Relaxed structures from a DFT study of an O vacancy holding one H in amorphous InGaZnO4 of low density (4.75 g/cm³)

They can include metastable forms and reference structures, such as a clean host or a free molecule. Learned potentials proposed many of the starting structures, and made any amorphous part.

A periodic cell (Ga24HIn24O95Zn24, charge +1), relaxed in r2SCAN:
168
Lattice="13.8357 0 0 0 13.8357 0 0 0 13.8357" pbc="T T T"
O 8.645 8.602 0.131
O 5.275 11.446 0.219
O 6.959 5.245 0.288
In 2.872 7.355 0.291
O 13.285 10.301 0.309
O 11.804 7.903 0.608
O 2.996 9.513 0.601
Zn 1.402 10.631 0.572
O 0.807 7.443 0.683
O 10.228 11.294 0.725
Zn 8.647 4.603 0.963
Ga 8.662 10.291 1.016
O 9.812 6.103 1.223
In 11.52 9.83 1.368
O 8.799 2.806 1.567
Zn 5.744 5.592 1.64
Zn 8.03 13.389 1.654
O 4.084 6.686 1.789
O 13.293 5.377 1.888
Zn 8.544 7.54 1.901
Ga 5.76 11.792 1.942
Zn 11.579 6.292 2.01
O 7.582 11.414 1.96
O 6.077 13.597 2.144
O 9.595 9.246 2.481
O 1.249 10.883 2.549
Zn 0.654 6.738 2.609
O 7.037 6.728 2.658
O 4.727 4.388 2.984
O 8.797 0.397 3.232
Ga 8.458 2.249 3.226
O 4.604 11.254 3.22
O 12.075 10.458 3.273
Ga 3.817 5.925 3.458
Ga 2.818 11.008 3.499
O 6.655 2.301 3.554
Ga 13.81 10.031 3.559
Ga 5.948 0.607 3.734
O 11.216 6.8 3.848
O 0.151 8.203 3.763
O 2.091 6.267 4.024
O 4.389 1.362 4.314
Ga 5.071 3.168 4.329
O 3.103 9.382 4.337
In 10.317 10.051 4.34
Ga 6.585 7.012 4.393
O 9.189 3.105 4.74
O 6.491 8.805 4.668
Zn 9.66 6.934 4.828
Zn 4.899 9.861 4.781
O 2.371 12.323 4.762
Ga 8.603 13.286 4.794
O 4.896 6.441 4.904
O 8.869 11.48 4.923
Zn 12.655 7.189 4.953
Zn 3.269 0.13 5.247
O 8.039 6.066 5.195
O 6.804 13.572 5.196
In 1.75 8.248 5.368
O 0.365 10.219 5.407
O 3.566 3.801 5.543
O 1.695 1.315 5.55
O 12.479 2.218 5.639
Ga 8.039 4.27 5.624
O 9.29 8.718 5.607
O 13.351 13.115 5.636
O 6.266 3.849 5.723
Zn 1.852 5.348 5.733
O 9.977 0.187 5.797
Zn 10.477 2.086 5.794
Ga 0.971 11.929 5.845
In 7.601 10.045 5.858
Ga 13.814 1.033 6.043
O 0.352 6.747 6.14
O 11.266 10.703 6.207
O 5.777 10.97 6.183
In 11.398 12.692 6.34
Ga 2.462 2.675 6.497
Zn 13.015 3.827 6.52
O 11.733 8.03 6.572
Ga 5.906 12.729 6.648
In 4.943 5.158 6.702
Zn 12.806 9.715 6.777
O 1.068 3.93 6.904
O 4.325 13.583 6.886
O 11.725 5.104 7.011
O 2.578 8.84 7.199
O 2.997 5.828 7.331
O 8.631 4.274 7.407
O 1.182 11.786 7.638
O 5.626 6.923 7.713
In 10.027 8.732 7.679
O 10.559 2.458 7.774
O 13.799 1.127 7.948
In 12.883 6.814 7.85
O 8.002 9.667 7.928
Ga 10.421 4.277 8.034
O 3.014 1.976 8.082
O 7.071 12.785 8.101
Zn 11.951 1.398 8.219
In 3.731 7.596 8.328
O 11.756 13.271 8.333
O 13.596 9.041 8.422
Zn 1.527 9.985 8.358
O 5.297 3.888 8.462
O 8.911 7.17 8.512
In 7.292 3.55 8.79
In 1.737 5.027 8.835
In 6.99 7.973 8.843
In 3.595 13.79 8.806
In 0.199 13.109 8.912
Zn 7.875 11.173 9.08
O 10.87 10.036 9.162
Ga 3.996 2.917 9.318
O 13.65 5.452 9.27
O 3.936 11.742 9.286
O 11.722 7.439 9.543
Ga 7.702 13.724 9.544
O 7.447 1.694 9.696
O 10.557 4.756 9.78
O 5.003 8.582 9.814
In 11.069 12.006 9.847
O 2.543 6.767 9.905
Ga 12.389 9.162 9.87
O 9.055 12.54 9.96
O 1.917 13.472 10.027
Ga 4.913 10.44 10.061
O 13.208 11.63 10.117
O 4.59 1.403 10.184
O 2.818 3.966 10.227
O 2.099 9.744 10.198
O 7.602 4.801 10.362
In 9.077 6.252 10.351
O 6.682 10.669 10.501
In 12.167 5.778 10.709
O 7.384 7.668 10.953
In 2.415 11.688 10.995
Ga 6.147 1.448 11.149
Ga 2.023 8.129 11.051
O 6.653 13.522 11.148
Zn 3.262 5.31 11.555
Ga 5.337 7.606 11.58
O 5.127 5.787 11.707
O 12.629 9.322 11.666
H 0.692 7.721 11.836
O 4.273 10.964 11.782
O 10.374 6.406 11.949
O 11.357 12.431 11.893
In 6.817 4.548 12.249
O 3.486 8.02 12.199
In 13.127 11.313 12.24
Zn 7.677 9.091 12.302
In 6.33 11.857 12.285
O 6.551 2.483 12.539
O 12.562 4.848 12.54
O 1.289 11.66 12.717
Zn 10.673 4.552 12.789
O 9.039 3.765 12.885
O 5.819 8.831 12.898
O 8.126 10.988 12.903
In 9.639 12.465 12.931
O 2.193 5.49 13.134
Zn 13.355 8.445 13.322
Ga 4.383 9.917 13.356
Zn 10.154 7.418 13.531
Zn 8.328 2.066 13.6
O 8.537 0.144 13.731
In 0.268 5.419 13.822

A periodic cell (Ga24HIn24O95Zn24, charge +1), relaxed in HSE06:
168
Lattice="13.8357 0 0 0 13.8357 0 0 0 13.8357" pbc="T T T"
O 8.649 8.608 0.13
O 5.283 11.456 0.201
O 6.951 5.214 0.291
In 2.863 7.351 0.278
O 13.275 10.32 0.299
O 2.974 9.511 0.549
O 11.797 7.922 0.617
Zn 1.396 10.669 0.568
O 0.807 7.421 0.665
O 10.222 11.287 0.744
Zn 8.653 4.594 0.954
Ga 8.662 10.284 1.029
O 9.81 6.104 1.225
In 11.522 9.837 1.368
O 8.815 2.806 1.584
Zn 5.733 5.595 1.637
Zn 8.031 13.383 1.669
O 4.057 6.679 1.78
O 13.296 5.373 1.872
Zn 8.534 7.534 1.888
O 7.567 11.406 1.944
Ga 5.751 11.798 1.929
Zn 11.571 6.279 2.03
O 6.076 13.593 2.157
O 9.589 9.252 2.491
Zn 0.659 6.735 2.603
O 1.245 10.88 2.553
O 7.017 6.745 2.654
O 4.709 4.385 2.982
O 8.787 0.399 3.247
Ga 8.459 2.252 3.235
O 4.587 11.23 3.182
O 12.07 10.433 3.271
Ga 3.813 5.924 3.456
Ga 2.807 11.017 3.51
O 6.656 2.308 3.552
Ga 13.807 10.027 3.56
Ga 5.955 0.62 3.735
O 0.154 8.202 3.765
O 11.222 6.754 3.875
O 2.095 6.272 4.032
O 4.394 1.365 4.31
Ga 5.065 3.173 4.326
In 10.302 10.074 4.335
Ga 6.586 7.001 4.394
O 3.092 9.402 4.36
O 6.491 8.788 4.698
O 9.182 3.103 4.75
Zn 4.91 9.866 4.755
O 2.356 12.334 4.759
Ga 8.601 13.289 4.806
O 4.902 6.424 4.899
Zn 9.673 6.945 4.865
O 8.848 11.479 4.919
Zn 12.658 7.2 4.961
Zn 3.26 0.146 5.249
O 8.046 6.057 5.181
O 6.806 13.59 5.203
In 1.744 8.259 5.371
O 0.357 10.225 5.402
O 1.69 1.329 5.566
O 12.491 2.23 5.617
O 3.569 3.798 5.554
Ga 8.037 4.268 5.633
O 9.302 8.738 5.616
O 13.35 13.126 5.634
O 6.263 3.861 5.713
Zn 1.861 5.356 5.745
O 9.989 0.177 5.792
Zn 10.493 2.082 5.781
Ga 0.96 11.932 5.841
In 7.598 10.041 5.859
Ga 13.808 1.042 6.044
O 0.357 6.767 6.152
O 11.271 10.725 6.176
O 5.791 10.989 6.154
In 11.411 12.7 6.34
Ga 2.457 2.687 6.509
Zn 13.014 3.833 6.513
O 11.723 8.033 6.593
Ga 5.9 12.739 6.642
In 4.948 5.151 6.704
Zn 12.791 9.723 6.779
O 1.069 3.939 6.912
O 4.313 13.573 6.891
O 11.731 5.112 7.026
O 2.575 8.823 7.203
O 3.013 5.814 7.341
O 8.628 4.268 7.419
O 1.151 11.778 7.632
O 5.629 6.912 7.729
In 10.017 8.735 7.687
O 10.586 2.473 7.759
O 13.775 1.113 7.947
In 12.887 6.822 7.852
O 7.986 9.656 7.924
Ga 10.425 4.28 8.033
O 3.028 1.978 8.081
O 7.044 12.799 8.105
Zn 11.924 1.367 8.259
In 3.738 7.588 8.317
O 11.738 13.255 8.331
O 13.588 9.05 8.422
Zn 1.529 9.978 8.361
O 5.319 3.878 8.461
O 8.914 7.187 8.541
In 7.303 3.556 8.812
In 1.746 5.04 8.842
In 6.989 7.966 8.847
In 3.607 13.792 8.811
In 0.211 13.114 8.91
Zn 7.846 11.178 9.062
O 10.88 10.032 9.152
Ga 4.007 2.917 9.313
O 13.663 5.461 9.261
O 3.941 11.753 9.303
Ga 7.708 13.727 9.535
O 11.745 7.428 9.555
O 7.449 1.694 9.691
O 10.56 4.756 9.779
O 4.998 8.582 9.809
In 11.064 11.998 9.848
O 2.538 6.785 9.876
Ga 12.389 9.152 9.869
O 9.061 12.539 9.899
O 1.928 13.466 10.013
Ga 4.899 10.435 10.069
O 13.195 11.684 10.127
O 4.601 1.403 10.18
O 2.835 3.976 10.213
O 2.095 9.762 10.212
O 7.624 4.789 10.388
In 9.079 6.248 10.361
O 6.666 10.676 10.496
In 12.177 5.76 10.691
O 7.375 7.667 10.945
Ga 2.031 8.131 11.037
In 2.417 11.701 11.003
Ga 6.155 1.439 11.146
O 6.678 13.523 11.153
Zn 3.274 5.283 11.583
Ga 5.331 7.595 11.572
O 5.14 5.774 11.706
O 12.653 9.341 11.653
H 0.698 7.707 11.818
O 4.266 10.967 11.784
O 10.379 6.393 11.945
O 11.333 12.405 11.896
O 3.482 7.969 12.187
In 13.127 11.325 12.23
In 6.812 4.531 12.258
Zn 7.664 9.088 12.312
In 6.339 11.854 12.27
O 6.555 2.476 12.53
O 12.585 4.846 12.515
O 1.276 11.7 12.709
Zn 10.693 4.529 12.759
O 9.059 3.748 12.894
O 5.8 8.829 12.885
O 8.129 10.999 12.894
In 9.648 12.457 12.964
O 2.192 5.462 13.153
Zn 13.349 8.46 13.332
Ga 4.387 9.931 13.356
Zn 10.162 7.405 13.535
Zn 8.353 2.059 13.613
O 8.572 0.14 13.754
In 0.273 5.399 13.819

A periodic cell (Ga24HIn24O95Zn24, net moment 1 μB), relaxed in r2SCAN:
168
Lattice="13.8357 0 0 0 13.8357 0 0 0 13.8357" pbc="T T T"
O 8.673 8.615 0.066
O 5.185 11.399 0.221
O 7.007 5.252 0.291
In 2.839 7.253 0.253
O 13.333 10.19 0.308
O 2.929 9.407 0.563
Zn 1.418 10.637 0.575
O 10.248 11.315 0.607
O 0.738 7.062 0.684
O 11.778 7.909 0.67
Ga 8.674 10.328 0.943
Zn 8.703 4.631 0.987
O 9.799 6.16 1.328
In 11.512 9.876 1.353
O 8.824 2.819 1.562
Zn 5.779 5.624 1.625
Zn 8.038 13.392 1.587
O 4.088 6.658 1.764
Zn 8.534 7.63 1.914
O 7.571 11.444 1.877
Ga 5.751 11.8 1.908
O 6.079 13.609 2.097
Zn 11.472 6.529 2.224
O 9.543 9.337 2.399
O 1.287 10.968 2.536
Zn 0.683 6.657 2.619
O 7.026 6.794 2.654
O 4.776 4.373 2.971
O 12.932 5.723 3.131
O 8.815 0.372 3.178
Ga 8.486 2.224 3.209
O 12.094 10.514 3.248
O 4.633 11.301 3.236
O 6.686 2.272 3.54
Ga 3.872 5.912 3.453
Ga 13.831 10.072 3.516
Ga 2.846 11.037 3.508
Ga 5.986 0.575 3.715
O 0.302 8.282 3.675
O 11.04 7.605 3.93
O 2.161 6.267 4.03
O 4.428 1.33 4.303
Ga 5.107 3.144 4.312
O 3.146 9.419 4.344
In 10.403 9.78 4.331
Ga 6.639 7.034 4.409
O 9.218 3.067 4.728
Zn 12.746 6.988 4.671
O 6.509 8.819 4.725
Ga 8.664 13.209 4.714
Zn 4.932 9.888 4.797
O 2.399 12.32 4.799
O 4.956 6.423 4.897
O 8.975 11.42 4.87
Zn 9.713 6.969 5.085
O 8.099 6.028 5.173
O 6.867 13.533 5.164
Zn 3.308 0.12 5.264
In 1.755 8.264 5.31
O 0.36 10.217 5.394
O 1.706 1.29 5.531
O 3.612 3.768 5.522
O 12.49 2.16 5.602
Ga 8.069 4.235 5.611
O 13.364 13.07 5.63
O 10.027 0.125 5.733
O 6.298 3.825 5.707
Zn 1.821 5.378 5.713
O 9.196 8.742 5.734
Zn 10.494 2.021 5.769
In 7.633 10.115 5.872
Ga 0.988 11.898 5.859
Ga 13.827 0.987 6.029
O 0.325 6.766 6.089
O 11.269 10.591 6.229
O 5.8 11.007 6.208
In 11.4 12.578 6.271
Zn 13.027 3.812 6.381
Ga 2.468 2.672 6.452
O 11.625 7.941 6.605
In 4.963 5.137 6.674
Zn 12.813 9.558 6.693
Ga 5.973 12.764 6.662
O 1.068 3.922 6.835
O 11.699 5.029 6.927
O 4.393 13.619 6.899
O 2.566 8.817 7.169
O 3.01 5.812 7.3
O 8.652 4.239 7.397
O 1.235 11.767 7.647
O 5.636 6.896 7.704
In 10.022 8.786 7.725
O 10.547 2.385 7.758
In 12.826 6.749 7.778
O 13.799 1.079 7.933
O 3.01 1.963 8.043
Ga 10.444 4.207 8.013
O 7.988 9.711 7.983
O 7.142 12.81 8.123
Zn 11.944 1.321 8.171
In 3.742 7.59 8.289
Zn 1.495 9.936 8.34
O 11.757 13.191 8.282
O 5.331 3.872 8.438
O 13.576 8.997 8.401
O 8.912 7.168 8.485
In 7.321 3.544 8.799
In 1.739 5.028 8.79
In 7 7.975 8.808
In 3.589 13.783 8.796
In 0.202 13.065 8.898
Zn 7.883 11.188 9.149
O 13.65 5.425 9.201
Ga 4.014 2.899 9.26
O 10.851 10.005 9.26
O 3.941 11.753 9.287
O 11.715 7.389 9.539
Ga 7.713 13.724 9.606
O 7.46 1.696 9.733
O 10.593 4.731 9.744
O 5.017 8.583 9.777
In 11.099 11.984 9.844
O 2.571 6.76 9.886
Ga 12.399 9.101 9.872
Ga 4.894 10.43 10.048
O 1.911 13.469 10.021
O 13.244 11.572 10.11
O 9.073 12.554 10.088
O 4.594 1.403 10.167
O 2.839 3.956 10.154
O 2.119 9.722 10.17
In 9.137 6.269 10.316
O 7.676 4.796 10.355
O 6.65 10.69 10.521
In 12.208 5.748 10.691
O 7.414 7.693 10.918
In 2.391 11.672 10.974
Ga 2.076 8.12 11.054
Ga 6.133 1.457 11.163
O 6.62 13.522 11.182
Zn 3.392 5.32 11.409
O 5.233 5.799 11.634
Ga 5.41 7.619 11.554
O 12.667 9.22 11.672
O 4.233 10.924 11.773
H 0.788 7.754 11.916
O 11.407 12.403 11.879
O 10.388 6.37 11.958
In 6.894 4.561 12.245
O 3.554 8.026 12.188
In 13.134 11.212 12.237
Zn 7.709 9.114 12.262
In 6.26 11.837 12.304
O 6.557 2.503 12.539
O 12.596 4.781 12.482
Zn 10.722 4.491 12.727
O 1.283 11.645 12.711
In 9.618 12.48 12.81
O 9.064 3.774 12.896
O 5.854 8.847 12.882
O 8.094 11.019 12.875
O 2.348 5.476 12.978
Ga 4.335 9.828 13.323
Zn 13.355 8.294 13.389
Zn 8.347 2.08 13.599
Zn 10.159 7.374 13.552
O 8.573 0.168 13.68
In 0.486 4.991 13.74

A periodic cell (Ga24HIn24O95Zn24, net moment 1 μB), relaxed in HSE06:
168
Lattice="13.8357 0 0 0 13.8357 0 0 0 13.8357" pbc="T T T"
O 8.674 8.621 0.072
In 2.848 7.25 0.241
O 5.198 11.421 0.195
O 6.998 5.23 0.293
O 13.324 10.211 0.292
O 2.916 9.411 0.521
Zn 1.414 10.665 0.568
O 10.243 11.31 0.645
O 0.756 7.048 0.658
O 11.774 7.932 0.666
Zn 8.703 4.628 0.983
Ga 8.674 10.316 0.962
O 9.806 6.157 1.32
In 11.52 9.882 1.351
O 8.834 2.822 1.581
Zn 5.777 5.62 1.634
Zn 8.043 13.388 1.61
O 4.077 6.664 1.766
Zn 8.539 7.612 1.92
O 7.557 11.437 1.862
Ga 5.744 11.812 1.89
O 6.081 13.61 2.109
Zn 11.462 6.546 2.236
O 9.543 9.327 2.406
O 1.284 10.97 2.536
Zn 0.711 6.659 2.598
O 7.037 6.771 2.668
O 4.758 4.379 2.977
O 12.955 5.723 3.087
O 8.809 0.379 3.198
Ga 8.488 2.232 3.222
O 12.093 10.49 3.24
O 4.617 11.277 3.19
O 6.687 2.283 3.543
Ga 3.889 5.931 3.465
Ga 13.831 10.071 3.513
Ga 2.837 11.047 3.513
Ga 5.991 0.591 3.718
O 0.335 8.288 3.658
O 11.063 7.609 3.96
O 2.181 6.287 4.052
O 4.433 1.337 4.303
Ga 5.108 3.155 4.314
In 10.388 9.774 4.324
Ga 6.69 7.021 4.425
O 3.139 9.445 4.367
Zn 12.789 6.977 4.615
O 9.215 3.069 4.74
O 6.524 8.807 4.725
Ga 8.661 13.207 4.726
Zn 4.952 9.883 4.751
O 2.379 12.329 4.793
O 4.995 6.417 4.899
O 8.954 11.416 4.86
O 8.17 6.047 5.189
O 6.867 13.551 5.167
Zn 3.292 0.137 5.258
Zn 9.826 6.988 5.259
In 1.754 8.278 5.308
O 0.344 10.209 5.389
O 1.698 1.309 5.537
O 3.627 3.766 5.539
O 12.496 2.159 5.582
Ga 8.084 4.257 5.619
O 13.364 13.072 5.624
O 10.037 0.106 5.732
O 6.311 3.859 5.691
Zn 1.819 5.397 5.726
Zn 10.502 2.008 5.757
O 9.199 8.776 5.761
In 7.624 10.116 5.865
Ga 0.976 11.888 5.854
Ga 13.822 0.987 6.023
O 0.299 6.795 6.085
O 11.273 10.6 6.19
O 5.808 11.023 6.168
In 11.415 12.574 6.264
Zn 13.023 3.805 6.372
Ga 2.465 2.685 6.455
Ga 5.957 12.772 6.647
In 4.969 5.138 6.675
O 11.533 7.911 6.66
Zn 12.771 9.531 6.682
O 1.067 3.933 6.828
O 11.69 5.019 6.927
O 4.369 13.604 6.897
O 2.55 8.789 7.177
O 3.015 5.802 7.308
O 8.65 4.231 7.414
O 1.202 11.751 7.64
O 10.565 2.385 7.747
O 5.63 6.888 7.729
In 12.802 6.742 7.77
In 9.976 8.811 7.765
O 13.777 1.06 7.925
O 3.018 1.965 8.036
Ga 10.443 4.194 8.015
O 7.946 9.703 7.986
O 7.098 12.829 8.122
Zn 11.917 1.279 8.198
In 3.742 7.581 8.285
Zn 1.476 9.919 8.34
O 11.741 13.165 8.273
O 5.344 3.863 8.431
O 13.546 8.995 8.384
O 8.899 7.189 8.535
In 7.322 3.556 8.817
In 1.743 5.039 8.794
In 6.983 7.972 8.83
In 3.6 13.783 8.798
In 0.213 13.066 8.89
Zn 7.842 11.206 9.126
Ga 4.02 2.898 9.249
O 13.653 5.421 9.172
O 10.854 10.004 9.267
O 3.941 11.761 9.3
O 11.742 7.367 9.561
Ga 7.717 13.738 9.586
O 7.455 1.703 9.725
O 10.59 4.725 9.742
O 5.002 8.587 9.777
In 11.091 11.982 9.848
O 2.567 6.768 9.87
Ga 12.392 9.082 9.87
O 9.075 12.56 10.003
O 1.921 13.462 10.003
O 2.849 3.964 10.135
Ga 4.882 10.429 10.058
O 13.227 11.631 10.12
O 4.6 1.404 10.158
O 2.094 9.736 10.181
In 9.133 6.255 10.335
O 7.686 4.783 10.383
O 6.635 10.696 10.52
In 12.218 5.712 10.669
O 7.393 7.693 10.925
Ga 2.081 8.123 11.044
In 2.392 11.682 10.976
Ga 6.137 1.45 11.158
O 6.643 13.526 11.179
Zn 3.399 5.305 11.421
O 5.24 5.792 11.638
Ga 5.404 7.613 11.557
O 12.698 9.241 11.654
O 4.223 10.93 11.772
H 0.79 7.723 11.893
O 11.38 12.377 11.885
O 10.391 6.354 11.957
O 3.549 7.998 12.179
In 13.138 11.226 12.223
In 6.88 4.545 12.258
Zn 7.694 9.112 12.281
In 6.278 11.841 12.289
O 12.618 4.755 12.446
O 6.553 2.496 12.53
Zn 10.737 4.469 12.705
O 1.273 11.677 12.7
O 9.078 3.761 12.906
O 5.835 8.849 12.881
O 8.108 11.032 12.867
In 9.636 12.476 12.868
O 2.368 5.45 12.999
Ga 4.338 9.851 13.322
Zn 13.356 8.31 13.392
Zn 8.365 2.077 13.615
Zn 10.161 7.367 13.553
O 8.604 0.166 13.707
In 0.499 4.977 13.715

A periodic cell (Ga24HIn24O95Zn24, charge -1), relaxed in r2SCAN:
168
Lattice="13.8357 0 0 0 13.8357 0 0 0 13.8357" pbc="T T T"
In 0.521 4.744 0.081
O 8.69 8.618 0.075
O 5.184 11.4 0.203
O 7.005 5.251 0.291
In 2.8 7.25 0.255
O 13.313 10.216 0.327
O 2.95 9.421 0.578
Zn 1.413 10.598 0.577
O 10.234 11.336 0.633
O 0.745 7.165 0.716
O 11.756 7.917 0.713
Ga 8.666 10.33 0.949
Zn 8.711 4.637 0.975
O 9.789 6.16 1.37
In 11.499 9.886 1.365
O 8.819 2.819 1.553
Zn 5.765 5.665 1.6
Zn 8.031 13.388 1.582
O 4.089 6.684 1.768
Zn 8.541 7.64 1.925
O 7.555 11.445 1.875
Ga 5.734 11.802 1.891
O 6.072 13.613 2.083
Zn 11.473 6.519 2.253
O 9.524 9.356 2.416
O 1.271 10.964 2.541
Zn 0.619 6.634 2.585
O 7.013 6.821 2.646
O 4.767 4.378 2.961
O 8.813 0.37 3.171
Ga 8.482 2.224 3.197
O 12.896 5.728 3.226
O 4.622 11.319 3.231
O 12.086 10.53 3.262
Ga 3.85 5.913 3.437
O 6.681 2.27 3.527
Ga 13.82 10.061 3.523
Ga 2.835 11.036 3.499
Ga 5.98 0.574 3.703
O 0.28 8.273 3.694
O 11.021 7.635 3.943
O 2.148 6.272 4.038
O 4.42 1.326 4.284
Ga 5.097 3.146 4.295
O 3.144 9.425 4.338
In 10.405 9.783 4.342
Ga 6.613 7.04 4.397
O 9.216 3.064 4.716
Zn 12.726 7.009 4.722
O 6.495 8.823 4.733
Ga 8.664 13.212 4.71
Zn 4.924 9.902 4.796
O 2.393 12.32 4.797
O 4.94 6.421 4.889
O 8.977 11.425 4.885
Zn 9.672 6.973 5.042
O 8.075 6.026 5.158
O 6.867 13.54 5.154
Zn 3.305 0.119 5.254
In 1.76 8.246 5.293
O 0.35 10.222 5.403
O 1.705 1.281 5.542
O 3.621 3.754 5.519
O 12.492 2.167 5.589
Ga 8.065 4.232 5.597
O 13.356 13.074 5.632
O 10.033 0.127 5.723
O 6.297 3.82 5.686
Zn 1.812 5.382 5.715
O 9.19 8.741 5.737
Zn 10.502 2.026 5.755
In 7.628 10.115 5.874
Ga 0.982 11.9 5.858
Ga 13.821 0.992 6.03
O 0.338 6.775 6.123
O 5.799 11.019 6.202
Zn 13.034 3.832 6.346
O 11.263 10.584 6.264
In 11.396 12.574 6.278
Ga 2.467 2.674 6.45
O 11.651 7.948 6.621
In 4.97 5.133 6.663
Zn 12.829 9.56 6.721
Ga 5.972 12.776 6.657
O 1.07 3.918 6.817
O 11.698 5.034 6.902
O 4.394 13.634 6.889
O 2.576 8.821 7.15
O 3.023 5.802 7.296
O 8.657 4.24 7.376
O 1.225 11.766 7.647
O 10.544 2.385 7.743
O 5.653 6.896 7.69
In 10.034 8.798 7.714
In 12.832 6.736 7.799
O 13.787 1.079 7.933
O 3.014 1.974 8.046
Ga 10.45 4.212 7.994
O 7.995 9.713 7.977
O 7.148 12.825 8.11
Zn 11.932 1.317 8.174
In 3.756 7.594 8.272
Zn 1.5 9.926 8.332
O 11.751 13.186 8.289
O 5.358 3.862 8.418
O 13.578 8.996 8.437
O 8.934 7.176 8.479
In 7.347 3.555 8.803
In 1.764 5.046 8.809
In 7.016 7.966 8.809
In 3.594 13.795 8.791
In 0.204 13.069 8.902
Zn 7.884 11.193 9.136
O 13.659 5.381 9.178
Ga 4.035 2.909 9.253
O 10.858 9.976 9.287
O 3.953 11.774 9.272
O 11.745 7.342 9.581
Ga 7.723 13.726 9.601
O 7.478 1.7 9.731
O 10.597 4.725 9.722
O 5.035 8.589 9.757
In 11.109 11.962 9.85
O 2.59 6.783 9.864
Ga 12.398 9.057 9.911
Ga 4.886 10.433 10.031
O 1.917 13.478 10.018
O 2.177 9.734 10.141
O 13.255 11.592 10.129
O 9.083 12.551 10.062
O 4.611 1.405 10.152
O 2.88 3.972 10.157
O 7.695 4.82 10.344
In 9.181 6.282 10.314
O 6.643 10.708 10.497
In 12.249 5.677 10.715
O 7.434 7.702 10.91
Ga 2.093 8.131 11.044
In 2.39 11.676 10.968
Ga 6.145 1.46 11.156
O 6.639 13.527 11.182
Zn 3.392 5.304 11.474
Ga 5.41 7.63 11.546
O 5.246 5.811 11.612
O 12.658 9.213 11.709
O 4.239 10.937 11.758
H 0.793 7.805 11.862
O 11.4 12.393 11.884
O 10.38 6.346 11.979
In 6.908 4.58 12.234
O 3.572 8.074 12.184
Zn 7.735 9.095 12.269
In 13.134 11.204 12.252
In 6.264 11.825 12.29
O 6.546 2.518 12.527
O 12.579 4.663 12.453
Zn 10.735 4.409 12.692
O 1.29 11.622 12.708
In 9.618 12.482 12.821
O 9.044 3.774 12.89
O 5.873 8.864 12.864
O 8.102 11.015 12.867
O 2.328 5.513 12.986
Ga 4.328 9.816 13.297
Zn 13.361 8.272 13.447
Zn 8.328 2.085 13.593
Zn 10.171 7.34 13.569
O 8.567 0.173 13.679
